Relaxed structures from a DFT study of Zr on Si's site next to interstitial F in SiO2 (P3221)

They can include metastable forms, forms that only their symmetry keeps from distorting, and reference structures, such as a clean host or a free molecule. Many lattices were held, and may come from another functional. Learned potentials proposed many of the starting structures, and made any amorphous part.

A supercell with the defect (1 F, 96 O, 47 Si and 1 Zr atoms, charge -1), relaxed in r2SCAN:
145
Lattice="-12.2981 4.2602 0 -2.4596 -12.7805 0 7.3788 4.2602 10.8321" pbc="T T T"
Si -8.517 -6.238 0.002
Si -3.624 -6.175 0.014
Si -13.472 -5.911 0.022
Si -8.357 2.203 0.005
Si -5.999 -10.537 0.054
F -13.215 -8.596 0.367
O -4.54 -10.183 0.632
O -11.952 -5.868 0.602
O -9.555 -1.795 0.611
O -4.631 -1.787 0.646
O -6.862 2.169 0.608
O -7.068 -5.98 0.665
O -2.17 -5.953 0.673
O -12.044 2.084 0.693
O -2.233 -2.702 1.092
O -12.014 -2.56 1.111
O -7.088 -2.516 1.14
O -9.536 -6.698 1.166
O -4.615 -6.728 1.173
O -9.414 1.863 1.188
O -2.079 -10.683 1.266
O -4.419 1.693 1.298
Si -3.568 -10.64 1.84
Si -6.075 -6.504 1.826
Si -1.138 -6.484 1.8
Si -11.009 -6.445 1.783
Si -8.544 -2.261 1.78
Si -3.618 -2.299 1.797
Si -10.893 1.987 1.811
Si -5.924 1.849 1.858
O -6.603 -7.901 2.437
O -11.503 -7.826 2.443
O -1.583 0.711 2.42
O -1.708 -7.81 2.518
O -9.043 -3.636 2.452
O -4.202 -3.604 2.536
O -6.421 0.493 2.57
O -11.208 0.597 2.603
O -0.935 -5.341 2.922
O -8.472 -1.117 2.917
O -3.412 -1.123 2.881
O 1.347 -1.096 2.928
O -5.985 3.055 2.934
O -3.625 -9.56 3.045
O -6.03 -5.405 3.01
O -10.95 -5.344 2.975
Si -7.545 -8.555 3.579
Si -9.971 -4.245 3.624
Si 0.002 -4.24 3.638
Si -7.538 -0.013 3.624
Si -2.518 0.036 3.552
Si -10.005 4.305 3.56
Si -2.644 -8.442 3.672
Si -5.138 -4.241 3.685
O -8.54 -7.443 4.193
O -0.962 -3.067 4.19
O -3.501 1.132 4.218
O -8.464 1.194 4.159
O 1.376 1.198 4.225
O -3.58 -7.314 4.334
O -10.848 -3.082 4.309
O -6.099 -3.111 4.322
O -1.569 -0.571 4.71
O -9.085 3.668 4.742
O -1.683 -9.09 4.804
O -9.029 -4.914 4.753
O -4.15 3.62 4.751
O 0.796 -4.881 4.897
O -4.202 -4.844 4.853
O -6.751 -0.628 4.885
Si -8.54 -6.324 5.361
Si -1.096 -1.967 5.368
Si -3.618 2.238 5.392
Si -8.547 2.279 5.357
Si 1.313 2.293 5.407
Si 1.329 -6.271 5.514
Si -3.656 -6.209 5.513
Si -6.114 -1.978 5.487
O -7.049 -6.172 5.941
O -4.617 -1.657 5.984
O -7.08 2.49 6.002
O -2.174 -5.973 6.103
O 0.325 -1.753 6.099
O -2.172 2.495 6.06
O 2.766 2.526 6.075
O -9.542 -1.777 6.227
O -2.159 -2.47 6.461
O 2.774 -2.522 6.53
O -4.642 1.699 6.524
O -7.074 5.995 6.549
O 0.275 -6.83 6.602
O 0.308 1.757 6.553
O -4.628 -6.756 6.683
O -7.057 -2.477 6.697
Si -3.624 -2.277 7.123
Si -6.16 -6.67 7.205
Si -1.175 -6.527 7.245
Si 1.341 -2.287 7.235
Si -6.105 1.929 7.165
Si -1.153 1.967 7.198
Si 3.783 2.003 7.22
Si -8.495 -2.229 7.381
O -4.203 -3.648 7.663
O -4.196 4.651 7.712
O -6.657 0.557 7.806
O -1.66 0.565 7.802
O -1.743 -7.901 7.865
O 0.835 -3.667 7.903
O 3.252 0.623 7.864
O -8.953 -3.644 8.007
O -3.504 -1.198 8.337
O -6.34 -5.669 8.437
O -1.045 -5.419 8.404
O 1.435 -1.176 8.405
O -6.061 2.987 8.383
O -1.084 3.046 8.393
O 3.895 3.113 8.389
O 3.813 -5.355 8.54
Si -2.595 -0.044 8.974
Si 2.315 0.016 9.033
Si -5.106 4.15 8.956
Si -0.18 4.216 9.034
Si 2.382 -8.576 9.112
Si -0.122 -4.281 9.06
Si -7.562 0.121 9.082
Zr -5.272 -4.236 9.27
O -6.172 -2.464 9.48
O 3.774 -2.931 9.582
O -3.536 1.103 9.611
O 1.337 1.151 9.625
O -6.058 5.301 9.562
O -1.029 -3.113 9.693
O -1.154 5.271 9.74
O 1.445 -7.435 9.762
O -3.6 -4.93 10.093
O -4.161 3.585 10.14
O 0.771 -4.933 10.24
O -1.642 -0.608 10.153
O 0.814 3.631 10.167
O 3.22 -0.505 10.267
O 5.744 3.514 10.262
O -6.65 -0.183 10.394
Si 6.208 2.063 10.817
Si -3.627 2.209 10.785
Si 1.299 2.245 10.815
